Relaxed point defects in V12Al3C8 (P63/mcm)

Each is one defect in a periodic cell, named by the atoms that it adds and removes. Nearby atoms may have rearranged, and its site needn't be the most stable one. Unless it was free, the lattice is the bulk crystal's, which may come from another functional.

O in place of one C atom (Al18C47OV72), relaxed in r2SCAN:
138
Lattice="-7.552 -4.3601 0 7.552 -4.3601 0 0 0 22.5972" pbc="T T T"
C -2.503 -7.259 0
C 2.503 -7.259 0
O 0 -5.813 0
C 0 -2.923 0
C -2.517 -1.453 -0.001
C 2.517 -1.453 0.001
V -3.407 -5.903 1.229
V -5.771 -4.359 1.229
V 4.303 -4.354 1.222
V -3.416 -2.817 1.222
V 1.626 -2.818 1.229
V -0.887 -1.55 1.222
V -0.9 -7.208 1.263
V 1.657 -5.896 1.263
V -0.757 -4.337 1.263
C 0.839 -7.269 2.409
C -1.68 -5.812 2.409
C 3.357 -5.812 2.403
C -4.196 -4.36 2.405
C 0.841 -4.359 2.409
C 5.875 -4.361 2.403
C -1.68 -2.907 2.403
C 3.356 -2.907 2.405
C 0.839 -1.453 2.405
V -2.518 -4.361 3.446
V 2.517 -4.36 3.446
V 0.001 0 3.446
V -2.516 -7.264 3.522
V 2.514 -7.268 3.522
V 0 -5.813 3.524
V 0.002 -2.909 3.522
V -2.517 -1.453 3.511
V 2.517 -1.453 3.522
Al -0.827 -7.287 5.649
Al -3.345 -5.793 5.648
Al 1.69 -5.793 5.649
Al -5.898 -4.361 5.648
Al -0.862 -4.36 5.649
Al 4.173 -4.36 5.647
Al -3.345 -2.926 5.647
Al 1.69 -2.927 5.648
Al -0.828 -1.434 5.647
V 0 -5.813 7.769
V -5.034 -2.907 7.769
V 0 -2.907 7.769
V 5.035 -2.907 7.769
V -2.517 -1.453 7.771
V 2.517 -1.453 7.769
V -2.517 -4.36 7.851
V 2.518 -4.361 7.851
V -0.001 0 7.851
C 0.839 -7.268 8.891
C -1.679 -5.813 8.891
C 3.356 -5.813 8.892
C -4.195 -4.36 8.891
C 0.84 -4.36 8.891
C 5.875 -4.36 8.892
C -1.679 -2.908 8.892
C 3.356 -2.907 8.891
C 0.839 -1.453 8.891
V -0.894 -7.172 10.066
V -3.411 -5.908 10.066
V 1.623 -5.908 10.066
V -5.764 -4.36 10.066
V -0.73 -4.36 10.066
V 4.305 -4.36 10.067
V -3.411 -2.812 10.067
V 1.624 -2.812 10.066
V -0.894 -1.548 10.067
C 0 -5.813 11.299
C -5.035 -2.907 11.299
C 0 -2.907 11.299
C 5.035 -2.907 11.299
C -2.517 -1.453 11.299
C 2.517 -1.453 11.298
V 0.894 -7.172 12.531
V -1.623 -5.908 12.531
V 3.411 -5.908 12.531
V -4.305 -4.36 12.53
V 0.73 -4.36 12.531
V 5.764 -4.36 12.531
V -1.624 -2.812 12.531
V 3.411 -2.812 12.53
V 0.894 -1.548 12.53
C -0.839 -7.268 13.706
C -3.356 -5.813 13.706
C 1.679 -5.813 13.706
C -5.875 -4.36 13.706
C -0.84 -4.36 13.706
C 4.195 -4.36 13.706
C -3.356 -2.907 13.706
C 1.679 -2.908 13.706
C -0.839 -1.453 13.706
V -2.518 -4.361 14.747
V 2.517 -4.36 14.747
V 0.001 0 14.747
V 0 -5.813 14.828
V -5.035 -2.907 14.828
V 0 -2.907 14.828
V 5.034 -2.907 14.828
V -2.517 -1.453 14.828
V 2.517 -1.453 14.826
Al 0.827 -7.287 16.948
Al -1.69 -5.793 16.948
Al 3.345 -5.793 16.949
Al 0.862 -4.36 16.948
Al 5.898 -4.361 16.949
Al -1.69 -2.927 16.949
Al -4.173 -4.36 16.95
Al 3.345 -2.926 16.95
Al 0.828 -1.434 16.95
V -2.514 -7.268 19.076
V 2.516 -7.264 19.076
V 0 -5.813 19.074
V -0.002 -2.909 19.076
V -2.517 -1.453 19.075
V 2.517 -1.453 19.086
V -2.517 -4.36 19.151
V 2.518 -4.361 19.151
V -0.001 0 19.151
C -0.839 -7.269 20.188
C -3.357 -5.812 20.194
C 1.68 -5.812 20.188
C -5.875 -4.361 20.194
C -0.841 -4.359 20.188
C 4.196 -4.36 20.192
C -3.356 -2.907 20.192
C 1.68 -2.907 20.194
C -0.839 -1.453 20.192
V 0.9 -7.208 21.334
V -1.657 -5.896 21.334
V 0.757 -4.337 21.334
V 3.407 -5.903 21.369
V -4.303 -4.354 21.375
V 5.771 -4.359 21.369
V -1.626 -2.818 21.369
V 3.416 -2.817 21.375
V 0.887 -1.55 21.375

Si in place of one C atom (Al18C47SiV72), relaxed in r2SCAN:
138
Lattice="-7.552 -4.3601 0 7.552 -4.3601 0 0 0 22.5972" pbc="T T T"
C 0 -5.814 0.009
C -5.036 -2.908 0.008
C 0 -2.906 0.009
C 5.034 -2.906 0.011
C -2.518 -1.454 0.011
C 2.516 -1.452 0.008
V -0.893 -7.173 1.238
V -3.411 -5.907 1.238
V 1.624 -5.908 1.238
V -5.766 -4.36 1.237
V -0.731 -4.36 1.238
V 4.304 -4.36 1.239
V -3.411 -2.813 1.238
V 1.624 -2.813 1.238
V -0.893 -1.547 1.238
C 0.838 -7.267 2.41
C -1.679 -5.813 2.411
C 3.356 -5.813 2.411
C -4.195 -4.36 2.41
C 0.84 -4.36 2.411
C 5.874 -4.36 2.411
C -1.679 -2.908 2.411
C 3.356 -2.907 2.411
C 0.838 -1.453 2.41
V -2.518 -4.36 3.448
V 2.517 -4.36 3.448
V 0 0 3.448
V 0 -5.814 3.531
V -5.035 -2.907 3.53
V 0 -2.907 3.531
V 5.034 -2.907 3.53
V -2.518 -1.454 3.53
V 2.517 -1.453 3.53
Al -0.827 -7.29 5.64
Al -3.344 -5.792 5.64
Al 1.692 -5.792 5.64
Al -5.899 -4.36 5.64
Al -0.865 -4.36 5.64
Al 4.17 -4.36 5.639
Al -3.344 -2.928 5.64
Al 1.692 -2.928 5.64
Al -0.827 -1.43 5.64
V 0 -5.816 7.747
V 5.034 -5.812 7.75
V 0 -2.904 7.747
V 5.034 -2.909 7.75
V -5.034 -5.813 7.75
V -2.519 -4.36 7.831
V 2.519 -4.36 7.831
V -5.034 -2.907 7.75
V 0.001 0 7.835
C 0.841 -7.266 8.87
C -1.68 -5.815 8.866
C 3.357 -5.812 8.871
C -4.195 -4.36 8.871
C 0.838 -4.36 8.864
C 5.876 -4.36 8.873
C -1.68 -2.905 8.866
C 3.357 -2.908 8.871
C 0.841 -1.454 8.87
V -0.893 -7.17 10.042
V -3.406 -5.909 10.046
V 1.632 -5.9 10.034
V -5.76 -4.36 10.047
V -0.734 -4.36 10.034
V 4.306 -4.36 10.048
V -3.406 -2.812 10.046
V 1.632 -2.82 10.034
V -0.893 -1.55 10.042
C 2.521 -7.254 11.272
C -0.011 -5.788 11.262
C 5.037 -5.81 11.28
C -0.011 -2.933 11.262
C 5.037 -2.911 11.28
C 2.521 -1.467 11.272
V -4.174 -4.36 12.422
V 0.87 -7.075 12.456
V -1.632 -5.905 12.515
V 3.415 -5.901 12.515
V 0.728 -4.36 12.525
V 5.754 -4.36 12.517
V -1.632 -2.815 12.515
V 3.415 -2.819 12.515
V 0.87 -1.645 12.456
C -0.854 -7.253 13.694
C -3.34 -5.822 13.697
C 1.682 -5.789 13.7
C -0.84 -4.36 13.701
C 4.195 -4.36 13.698
C -3.34 -2.899 13.697
C 1.682 -2.932 13.7
C -0.854 -1.468 13.694
Si -5.887 -4.36 13.817
V -2.509 -4.36 14.742
V -0.004 -5.807 14.825
V 5.029 -5.809 14.833
V 2.526 -4.36 14.757
V -0.004 -2.913 14.825
V 5.029 -2.912 14.833
V 2.617 -7.094 14.929
V 7.323 -4.36 14.864
V 2.617 -1.626 14.929
Al 0.809 -7.269 16.965
Al -1.696 -5.799 16.959
Al 3.371 -5.753 17.004
Al -4.153 -4.36 16.962
Al 0.871 -4.36 16.959
Al 5.846 -4.36 17.009
Al 3.371 -2.967 17.004
Al -1.696 -2.922 16.959
Al 0.809 -1.451 16.965
V -2.515 -7.265 19.098
V 2.516 -7.266 19.074
V -0.004 -5.811 19.086
V -0.004 -2.909 19.086
V -2.515 -1.456 19.098
V 2.516 -1.454 19.074
V -2.516 -4.36 19.166
V 2.515 -4.36 19.175
V 7.549 -4.36 19.162
C -0.837 -7.267 20.207
C -3.359 -5.81 20.204
C 1.677 -5.815 20.203
C -5.875 -4.36 20.196
C -0.842 -4.36 20.208
C 4.194 -4.36 20.212
C -3.359 -2.91 20.204
C 1.677 -2.905 20.203
C -0.837 -1.453 20.207
V 0.893 -7.174 21.375
V -1.624 -5.906 21.38
V 3.409 -5.909 21.379
V -4.306 -4.36 21.372
V 0.73 -4.36 21.379
V 5.766 -4.36 21.382
V -1.624 -2.814 21.38
V 3.409 -2.811 21.379
V 0.893 -1.546 21.375

S in place of one C atom (Al18C47SV72), relaxed in r2SCAN:
138
Lattice="-7.552 -4.3601 0 7.552 -4.3601 0 0 0 22.5972" pbc="T T T"
C -2.517 -7.266 0.011
C -5.034 -5.812 0.01
C 0.001 -5.813 0.01
C -5.034 -2.907 0.01
C 0.001 -2.906 0.01
C -2.517 -1.453 0.011
V -0.893 -7.172 1.239
V -3.41 -5.907 1.239
V 1.625 -5.907 1.239
V -5.764 -4.359 1.238
V -0.73 -4.359 1.239
V 4.305 -4.359 1.239
V -3.41 -2.812 1.239
V 1.625 -2.812 1.239
V -0.893 -1.547 1.239
C 0.84 -7.267 2.412
C -1.678 -5.812 2.412
C 3.357 -5.812 2.412
C -4.194 -4.359 2.412
C 0.841 -4.359 2.412
C 5.875 -4.359 2.412
C -1.678 -2.907 2.412
C 3.357 -2.906 2.412
C 0.84 -1.452 2.412
V -7.551 -4.359 3.449
V -2.516 -4.359 3.449
V 2.518 -4.359 3.449
V -2.516 -7.266 3.532
V -5.034 -5.813 3.531
V 0.001 -5.813 3.532
V -5.034 -2.906 3.531
V 0.001 -2.906 3.532
V -2.516 -1.453 3.532
Al -0.825 -7.289 5.642
Al -3.342 -5.791 5.642
Al 1.693 -5.792 5.641
Al -5.897 -4.359 5.643
Al -0.862 -4.359 5.642
Al 4.173 -4.359 5.642
Al -3.342 -2.927 5.642
Al 1.693 -2.927 5.641
Al -0.825 -1.43 5.642
V -2.515 -7.267 7.754
V -5.03 -5.813 7.753
V 0.002 -5.814 7.752
V 5.037 -5.811 7.754
V -7.549 -4.359 7.837
V -2.517 -4.359 7.833
V 2.521 -4.359 7.833
V -5.03 -2.905 7.753
V 0.002 -2.903 7.752
C 0.843 -7.266 8.874
C -1.678 -5.812 8.871
C 3.36 -5.81 8.873
C -4.191 -4.359 8.871
C 0.842 -4.359 8.867
C 5.879 -4.359 8.877
C -1.678 -2.905 8.871
C 3.36 -2.908 8.873
C 0.843 -1.452 8.874
V -0.892 -7.17 10.046
V 1.633 -5.898 10.039
V -5.756 -4.359 10.042
V -0.732 -4.359 10.039
V 4.307 -4.359 10.05
V 1.633 -2.819 10.039
V -0.892 -1.548 10.046
V -3.406 -5.907 10.051
V -3.407 -2.811 10.051
C 2.523 -7.25 11.274
C -0.009 -5.791 11.268
C 5.041 -5.807 11.283
C -0.009 -2.926 11.268
C 5.041 -2.911 11.283
C 2.523 -1.467 11.274
V -4.185 -4.359 12.43
V 0.88 -7.077 12.472
V -1.63 -5.902 12.519
V 3.421 -5.896 12.518
V 0.73 -4.359 12.523
V 5.758 -4.359 12.521
V -1.63 -2.815 12.519
V 3.421 -2.822 12.518
V 0.88 -1.64 12.472
C -0.852 -7.25 13.697
C -3.333 -5.821 13.697
C 1.684 -5.784 13.704
C -0.839 -4.359 13.699
C 4.2 -4.359 13.704
C -3.333 -2.897 13.697
C 1.684 -2.934 13.704
C -0.852 -1.468 13.697
S -5.875 -4.359 13.77
V -2.504 -4.359 14.744
V -0.006 -5.799 14.825
V 5.034 -5.811 14.829
V 2.526 -4.359 14.754
V 7.391 -4.359 14.838
V -0.006 -2.919 14.825
V 5.034 -2.906 14.829
V 2.586 -7.146 14.901
V 2.586 -1.571 14.901
Al 0.811 -7.266 16.971
Al -1.691 -5.793 16.961
Al 3.364 -5.766 16.99
Al -4.151 -4.359 16.966
Al 0.866 -4.359 16.962
Al 5.865 -4.359 16.993
Al 3.364 -2.952 16.99
Al -1.691 -2.925 16.961
Al 0.811 -1.452 16.971
V -2.515 -7.264 19.091
V 2.518 -7.265 19.08
V -0.001 -5.811 19.086
V -0.001 -2.908 19.086
V -2.515 -1.454 19.091
V 2.518 -1.453 19.08
V -2.516 -4.359 19.165
V 2.517 -4.359 19.17
V 7.551 -4.359 19.167
C -0.837 -7.267 20.207
C -3.357 -5.811 20.205
C 1.678 -5.813 20.204
C -5.874 -4.359 20.201
C -0.841 -4.359 20.207
C 4.195 -4.359 20.208
C -3.357 -2.908 20.205
C 1.678 -2.906 20.204
C -0.837 -1.452 20.207
V 0.894 -7.172 21.377
V -1.624 -5.906 21.379
V 3.41 -5.908 21.379
V -4.305 -4.359 21.376
V 0.731 -4.359 21.379
V 5.766 -4.359 21.381
V -1.624 -2.813 21.379
V 3.41 -2.811 21.379
V 0.894 -1.546 21.377

H in place of one C atom (Al18C47HV72), relaxed in r2SCAN:
138
Lattice="-7.552 -4.3601 0 7.552 -4.3601 0 0 0 22.5972" pbc="T T T"
C -2.501 -7.257 0
C 2.501 -7.257 0
H 0 -5.813 0
C 0 -2.926 0
C 2.517 -1.453 0.003
V -0.893 -7.217 1.241
V -3.397 -5.903 1.22
V 1.662 -5.885 1.241
V -5.776 -4.351 1.22
V 4.298 -4.356 1.221
V -0.769 -4.338 1.241
V -3.412 -2.82 1.221
V 1.621 -2.827 1.22
V -0.887 -1.545 1.221
C 0.837 -7.26 2.392
C -1.671 -5.815 2.392
C 3.339 -5.816 2.392
C -4.199 -4.359 2.402
C 0.835 -4.365 2.392
C 5.88 -4.343 2.392
C -1.667 -2.921 2.392
C 3.359 -2.905 2.402
C 0.84 -1.457 2.402
V -2.524 -4.361 3.444
V 2.52 -4.354 3.444
V 0.004 -0.005 3.444
V 0 -5.813 3.507
V -5.035 -2.906 3.523
V 0 -2.907 3.523
V 5.035 -2.907 3.523
V -2.517 -1.453 3.506
V 2.517 -1.453 3.52
Al -0.825 -7.286 5.642
Al -3.345 -5.791 5.643
Al 1.688 -5.792 5.642
Al -5.899 -4.362 5.643
Al -0.863 -4.363 5.642
Al 4.174 -4.366 5.645
Al -3.341 -2.922 5.645
Al 1.692 -2.928 5.643
Al -0.833 -1.432 5.645
V 0 -5.813 7.767
V -2.517 -4.36 7.848
V 2.517 -4.361 7.848
V -5.035 -2.906 7.766
V 0 -2.907 7.766
V 5.035 -2.907 7.766
V -2.517 -1.453 7.77
V 2.517 -1.453 7.767
V -0.001 0 7.848
C 0.839 -7.268 8.889
C -1.679 -5.813 8.889
C 3.355 -5.813 8.89
C -4.195 -4.36 8.889
C 0.84 -4.36 8.889
C 5.875 -4.36 8.89
C -1.678 -2.908 8.89
C 3.356 -2.908 8.889
C 0.838 -1.453 8.889
V -0.894 -7.172 10.065
V -3.411 -5.909 10.065
V 1.623 -5.909 10.065
V -5.764 -4.36 10.065
V -0.729 -4.36 10.065
V 4.305 -4.36 10.066
V -3.412 -2.812 10.066
V 1.623 -2.812 10.065
V -0.894 -1.549 10.066
C 0 -5.813 11.299
C -5.035 -2.907 11.299
C 0 -2.907 11.299
C 5.035 -2.907 11.299
C -2.517 -1.453 11.299
C 2.517 -1.453 11.298
V 0.894 -7.172 12.532
V -1.623 -5.909 12.532
V 3.411 -5.909 12.533
V -4.305 -4.36 12.532
V 0.729 -4.36 12.532
V 5.764 -4.36 12.533
V -1.623 -2.812 12.533
V 3.412 -2.812 12.532
V 0.894 -1.549 12.532
C -0.839 -7.268 13.708
C -3.355 -5.813 13.707
C 1.679 -5.813 13.708
C -5.875 -4.36 13.707
C -0.84 -4.36 13.708
C 4.195 -4.36 13.708
C -3.356 -2.908 13.708
C 1.678 -2.908 13.707
C -0.838 -1.453 13.708
V -2.517 -4.361 14.749
V 2.517 -4.36 14.749
V 0.001 0 14.749
V 0 -5.813 14.831
V -5.035 -2.907 14.831
V 0 -2.907 14.831
V 5.035 -2.906 14.831
V -2.517 -1.453 14.83
V 2.517 -1.453 14.827
Al 0.825 -7.286 16.955
Al -1.688 -5.792 16.955
Al 3.345 -5.791 16.954
Al -4.174 -4.366 16.952
Al 0.863 -4.363 16.955
Al 5.899 -4.362 16.954
Al -1.692 -2.928 16.954
Al 3.341 -2.922 16.952
Al 0.833 -1.432 16.952
V 0 -5.813 19.09
V -5.035 -2.907 19.074
V 0 -2.907 19.074
V 5.035 -2.906 19.074
V -2.517 -1.453 19.077
V 2.517 -1.453 19.091
V -2.52 -4.354 19.153
V 2.524 -4.361 19.153
V -0.004 -0.005 19.153
C -0.837 -7.26 20.205
C -3.339 -5.816 20.206
C 1.671 -5.815 20.205
C -0.835 -4.365 20.205
C 4.199 -4.359 20.195
C -5.88 -4.343 20.206
C -3.359 -2.905 20.195
C 1.667 -2.921 20.206
C -0.84 -1.457 20.195
V 0.893 -7.217 21.356
V -1.662 -5.885 21.356
V 3.397 -5.903 21.377
V -4.298 -4.356 21.376
V 5.776 -4.351 21.377
V 0.769 -4.338 21.356
V -1.621 -2.827 21.377
V 3.412 -2.82 21.376
V 0.887 -1.545 21.376
C -2.517 -1.453 22.595

B in place of one C atom (Al18BC47V72), relaxed in r2SCAN:
138
Lattice="-7.552 -4.3601 0 7.552 -4.3601 0 0 0 22.5972" pbc="T T T"
C 0 -5.814 0.001
C -5.035 -2.907 0.001
C 0 -2.907 0.001
C 5.034 -2.907 0.001
C -2.518 -1.453 0.001
C 2.517 -1.453 0.001
V -0.894 -7.172 1.233
V -3.411 -5.908 1.233
V 1.623 -5.908 1.233
V -5.765 -4.36 1.232
V -0.73 -4.36 1.233
V 4.305 -4.36 1.233
V -3.411 -2.812 1.233
V 1.623 -2.812 1.233
V -0.894 -1.548 1.233
C 0.839 -7.268 2.407
C -1.679 -5.813 2.408
C 3.356 -5.813 2.407
C -4.195 -4.36 2.407
C 0.84 -4.36 2.408
C 5.874 -4.36 2.408
C -1.679 -2.907 2.408
C 3.356 -2.907 2.407
C 0.839 -1.453 2.407
V -2.518 -4.36 3.447
V 2.517 -4.36 3.447
V 0 0 3.447
V 0 -5.814 3.529
V -5.035 -2.907 3.529
V 0 -2.907 3.529
V 5.034 -2.907 3.529
V -2.518 -1.453 3.529
V 2.517 -1.453 3.529
Al -0.827 -7.289 5.648
Al -3.344 -5.792 5.648
Al 1.691 -5.792 5.648
Al -5.899 -4.36 5.648
Al -0.864 -4.36 5.648
Al 4.17 -4.36 5.647
Al -3.344 -2.928 5.648
Al 1.691 -2.928 5.648
Al -0.827 -1.431 5.648
V 0 -5.814 7.765
V -2.518 -4.36 7.848
V 2.518 -4.36 7.848
V -5.035 -2.907 7.767
V 0 -2.906 7.765
V 5.034 -2.907 7.766
V -2.518 -1.453 7.766
V 2.517 -1.453 7.767
V 0.001 0 7.849
C 0.84 -7.267 8.888
C -1.679 -5.813 8.887
C 3.356 -5.813 8.889
C -4.195 -4.36 8.889
C 0.839 -4.36 8.887
C 5.875 -4.36 8.889
C -1.679 -2.907 8.887
C 3.356 -2.907 8.889
C 0.84 -1.453 8.888
V -0.893 -7.171 10.063
V -3.409 -5.909 10.062
V 1.625 -5.907 10.061
V -5.763 -4.36 10.067
V -0.73 -4.36 10.06
V 4.306 -4.36 10.064
V -3.409 -2.811 10.062
V 1.625 -2.813 10.061
V -0.893 -1.549 10.063
C 2.518 -7.265 11.295
C -0.002 -5.808 11.293
C -0.002 -2.912 11.293
C 5.035 -2.907 11.297
C -2.517 -1.453 11.297
C 2.518 -1.455 11.295
V 0.886 -7.157 12.517
V -1.625 -5.907 12.529
V 3.41 -5.909 12.529
V -4.271 -4.36 12.507
V 0.729 -4.36 12.531
V 5.764 -4.36 12.529
V -1.625 -2.813 12.529
V 3.41 -2.811 12.529
V 0.886 -1.563 12.517
C -0.839 -7.266 13.705
C -3.355 -5.814 13.707
C 1.68 -5.811 13.705
B -5.879 -4.36 13.717
C -0.839 -4.36 13.708
C 4.195 -4.36 13.704
C -3.355 -2.906 13.707
C 1.68 -2.91 13.705
C -0.839 -1.454 13.705
V -2.518 -4.36 14.747
V 2.52 -4.36 14.75
V 2.537 -7.233 14.849
V 0.001 -5.814 14.828
V 5.033 -5.812 14.83
V 7.506 -4.36 14.774
V 0.001 -2.906 14.828
V 5.033 -2.909 14.83
V 2.537 -1.487 14.849
Al -1.692 -5.794 16.949
Al 0.866 -4.36 16.949
Al -1.692 -2.926 16.949
Al 0.825 -7.287 16.95
Al 3.349 -5.785 16.956
Al -4.17 -4.36 16.95
Al 5.888 -4.36 16.957
Al 3.349 -2.935 16.956
Al 0.825 -1.433 16.95
V -0.001 -5.813 19.071
V -5.035 -2.906 19.067
V -0.001 -2.908 19.071
V 5.035 -2.907 19.073
V -2.517 -1.453 19.073
V 2.517 -1.454 19.067
V -0.001 0 19.15
V -2.517 -4.36 19.152
V 2.517 -4.36 19.154
C -0.838 -7.268 20.192
C -3.357 -5.812 20.192
C 1.678 -5.813 20.191
C -5.875 -4.36 20.189
C -0.84 -4.36 20.193
C 4.194 -4.36 20.193
C -3.357 -2.908 20.192
C 1.678 -2.907 20.191
C -0.838 -1.453 20.192
V 0.893 -7.173 21.366
V -1.624 -5.908 21.367
V 3.411 -5.908 21.367
V -4.305 -4.36 21.365
V 0.73 -4.36 21.367
V 5.765 -4.36 21.367
V -1.624 -2.812 21.367
V 3.411 -2.812 21.367
V 0.893 -1.548 21.366

Cl in place of one C atom (Al18C47ClV72), relaxed in r2SCAN:
138
Lattice="-7.552 -4.3601 0 7.552 -4.3601 0 0 0 22.5972" pbc="T T T"
C -2.512 -7.263 0
C 2.517 -7.263 0
Cl 0.002 -5.812 0
C 0.003 -2.909 0.001
C -2.515 -1.452 0.006
V -3.408 -5.903 1.234
V -5.765 -4.359 1.234
V 4.297 -4.358 1.239
V -3.403 -2.82 1.239
V 1.629 -2.813 1.234
V -0.885 -1.538 1.239
V -0.956 -7.29 1.381
V 1.762 -5.904 1.381
V -0.796 -4.242 1.382
C -4.193 -4.363 2.42
C 3.355 -2.903 2.42
C 0.846 -1.45 2.42
C 0.843 -7.28 2.453
C -1.688 -5.805 2.453
C 3.394 -5.815 2.467
C 0.854 -4.351 2.454
C 5.856 -4.387 2.467
C -1.69 -2.873 2.468
V -5.032 -5.812 3.536
V -2.527 -4.361 3.487
V 2.525 -4.347 3.487
V 0.011 -0.008 3.487
V -2.53 -7.256 3.561
V 0.003 -5.812 3.562
V -5.033 -2.924 3.562
V 0.019 -2.896 3.562
V -2.515 -1.452 3.56
Al -0.827 -7.288 5.673
Al -3.35 -5.788 5.674
Al 1.693 -5.793 5.674
Al -5.895 -4.368 5.674
Al -0.861 -4.358 5.673
Al 4.172 -4.355 5.679
Al -3.345 -2.93 5.679
Al 1.699 -2.921 5.674
Al -0.821 -1.433 5.679
V -2.517 -7.265 7.781
V -5.034 -5.813 7.784
V 0.001 -5.813 7.779
V -5.034 -2.908 7.781
V 0.002 -2.906 7.781
V -2.516 -1.453 7.783
V -2.516 -4.359 7.864
V 2.519 -4.36 7.864
V 0.001 0 7.864
C 0.839 -7.267 8.9
C -1.678 -5.812 8.9
C 3.357 -5.813 8.9
C -4.194 -4.36 8.901
C 0.841 -4.36 8.9
C 5.875 -4.359 8.9
C -1.677 -2.907 8.9
C 3.357 -2.907 8.901
C 0.84 -1.453 8.901
V -0.892 -7.173 10.072
V -3.41 -5.907 10.073
V 1.625 -5.907 10.072
V -5.765 -4.36 10.073
V -0.73 -4.36 10.072
V 4.305 -4.36 10.072
V -3.41 -2.813 10.072
V 1.625 -2.813 10.073
V -0.892 -1.547 10.072
C -2.516 -7.266 11.299
C 0.001 -5.813 11.299
C -5.034 -2.906 11.299
C 0.001 -2.907 11.299
C -2.517 -1.453 11.299
C 2.518 -1.453 11.299
V 0.894 -7.173 12.527
V -1.623 -5.907 12.527
V 3.411 -5.906 12.526
V -4.303 -4.36 12.526
V 0.732 -4.36 12.527
V 5.767 -4.36 12.526
V -1.623 -2.813 12.526
V 3.411 -2.813 12.526
V 0.894 -1.547 12.526
C -0.838 -7.267 13.698
C -3.355 -5.813 13.699
C 1.679 -5.812 13.699
C -5.874 -4.359 13.698
C -0.839 -4.36 13.699
C 4.196 -4.359 13.698
C -3.355 -2.907 13.698
C 1.679 -2.907 13.698
C -0.838 -1.452 13.697
V -7.551 -4.36 14.735
V -2.517 -4.36 14.735
V 2.518 -4.359 14.735
V 2.519 -7.265 14.817
V -5.034 -5.813 14.816
V 0.001 -5.813 14.819
V 0 -2.906 14.817
V 5.036 -2.907 14.817
V -2.516 -1.453 14.815
Al 0.831 -7.287 16.925
Al -1.69 -5.793 16.926
Al 3.354 -5.788 16.925
Al -4.168 -4.355 16.92
Al 0.864 -4.358 16.925
Al 5.899 -4.368 16.925
Al -1.696 -2.922 16.925
Al 3.349 -2.93 16.92
Al 0.824 -1.432 16.92
V -5.032 -5.812 19.039
V 0.003 -5.812 19.036
V -5.016 -2.896 19.037
V -0.013 -2.897 19.037
V 5.038 -2.923 19.037
V 2.532 -4.36 19.111
V -2.519 -4.347 19.111
V -2.515 -1.452 19.063
V -0.005 -0.008 19.112
C -0.837 -7.279 20.146
C -3.389 -5.815 20.131
C 1.694 -5.805 20.145
C -5.851 -4.387 20.131
C -0.848 -4.351 20.146
C 1.695 -2.874 20.131
C 4.198 -4.363 20.178
C -3.35 -2.903 20.179
C -0.84 -1.45 20.178
V 0.963 -7.288 21.217
V -1.757 -5.904 21.217
V 0.803 -4.243 21.217
V 3.413 -5.903 21.365
V -4.292 -4.358 21.359
V 5.771 -4.36 21.364
V -1.623 -2.813 21.365
V 3.409 -2.82 21.359
V 0.891 -1.537 21.36
C -5.032 -5.812 22.592
